Relaxed structures: Im-3m V(110) on R3m InSe(0001)

7 cells of V(110) on 3 of InSe(0001), with [1-10] along [1-210]; the film is strained by +0.2% and −4.5% in the plane and +3.6% along its normal. The learned potential PET-MAD placed the film on the substrate, for up to three pairs of terminations. DFT then relaxed up to 6 Å on each side of the interface, with the rest of the substrate held and the rest of the film rigid, and the same atoms of each slab alone.

The interface (In18Se18V42), relaxed in r2SCAN+rVV10:
78
Lattice="4.022 0 0 -2.011 10.4495 0 0 0 50.4" pbc="T T F"
Se 0.005 0.006 7.657
Se 2.016 3.489 7.657
Se 0.005 6.972 7.657
In 0.005 2.328 8.93
In 2.016 5.812 8.93
In 0.005 9.295 8.93
In 0 2.322 11.725
In 2.011 5.805 11.725
In 0 9.288 11.725
Se 0 0 12.996
Se 2.011 3.483 12.996
Se 0 6.966 12.996
Se 0 2.322 16.1
Se 2.011 5.805 16.1
Se 0 9.288 16.1
In 2.011 1.161 17.37
In 0 4.644 17.37
In 2.011 8.127 17.37
In 2.011 1.161 20.158
In 0 4.644 20.158
In 2.011 8.127 20.158
Se 0 2.322 21.428
Se 2.011 5.805 21.428
Se 0 9.288 21.428
Se 2.011 1.161 24.533
Se 0 4.644 24.533
Se 2.011 8.127 24.533
In 2.011 3.517 25.83
In 0.003 0 25.868
In -0.001 6.959 25.858
In 1.948 1.557 28.028
In 2.027 5.61 28.135
In 0.082 8.967 28.084
Se -0.032 1.3 30.136
Se 0.02 4.614 30.141
Se 2.068 8.375 30.161
V 2.015 1.292 31.971
V 0.014 2.854 31.969
V 2.03 4.362 31.98
V 0.03 8.716 31.985
V 2.035 10.198 31.977
V 0.025 5.852 32.224
V 2.036 7.203 32.279
V 0.019 1.302 34.093
V 2.03 2.798 34.098
V 0.02 10.261 34.109
V 0.024 4.274 34.181
V 2.034 8.787 34.197
V 2.037 5.751 34.306
V 0.023 7.308 34.297
V 2.032 1.307 36.289
V 0.024 2.782 36.329
V 2.033 10.28 36.339
V 2.041 4.253 36.382
V 0.027 5.769 36.417
V 2.037 7.29 36.416
V 0.019 8.806 36.391
V 0.027 1.304 38.584
V 2.038 2.796 38.584
V 0.027 4.289 38.584
V 2.038 5.782 38.584
V 0.027 7.275 38.584
V 2.038 8.768 38.584
V 0.027 10.26 38.584
V 2.039 1.301 40.768
V 0.028 2.794 40.768
V 2.039 4.287 40.768
V 0.028 5.78 40.768
V 2.039 7.272 40.768
V 0.028 8.765 40.768
V 2.039 10.258 40.768
V 0.029 1.3 42.809
V 2.04 2.793 42.809
V 0.029 4.285 42.809
V 2.04 5.778 42.809
V 0.029 7.271 42.809
V 2.04 8.764 42.809
V 0.029 10.257 42.809

The strained slab of Im-3m V(110) alone (V42), relaxed in r2SCAN+rVV10:
42
Lattice="4.022 0 0 -2.011 10.4495 0 0 0 24" pbc="T T F"
V 2.036 1.3 6.611
V 0.024 2.793 6.611
V 2.034 4.286 6.611
V 0.023 5.778 6.611
V 2.036 7.271 6.611
V 0.026 8.764 6.611
V 2.037 10.257 6.611
V 0.025 1.301 8.683
V 2.035 2.793 8.683
V 0.023 4.286 8.683
V 2.034 5.779 8.683
V 0.024 7.272 8.683
V 2.036 8.764 8.683
V 0.025 10.257 8.683
V 2.034 1.302 10.853
V 0.023 2.795 10.853
V 2.033 4.288 10.853
V 0.023 5.78 10.853
V 2.035 7.273 10.852
V 0.024 8.766 10.852
V 2.034 10.259 10.853
V 0.022 1.303 13.082
V 2.033 2.796 13.082
V 0.022 4.289 13.082
V 2.033 5.782 13.082
V 0.022 7.274 13.082
V 2.033 8.767 13.082
V 0.022 10.26 13.082
V 2.035 1.301 15.266
V 0.024 2.794 15.266
V 2.035 4.286 15.266
V 0.024 5.779 15.266
V 2.035 7.272 15.266
V 0.024 8.765 15.266
V 2.035 10.258 15.266
V 0.025 1.3 17.306
V 2.036 2.792 17.306
V 0.025 4.285 17.306
V 2.036 5.778 17.306
V 0.025 7.271 17.306
V 2.036 8.763 17.306
V 0.025 10.256 17.306
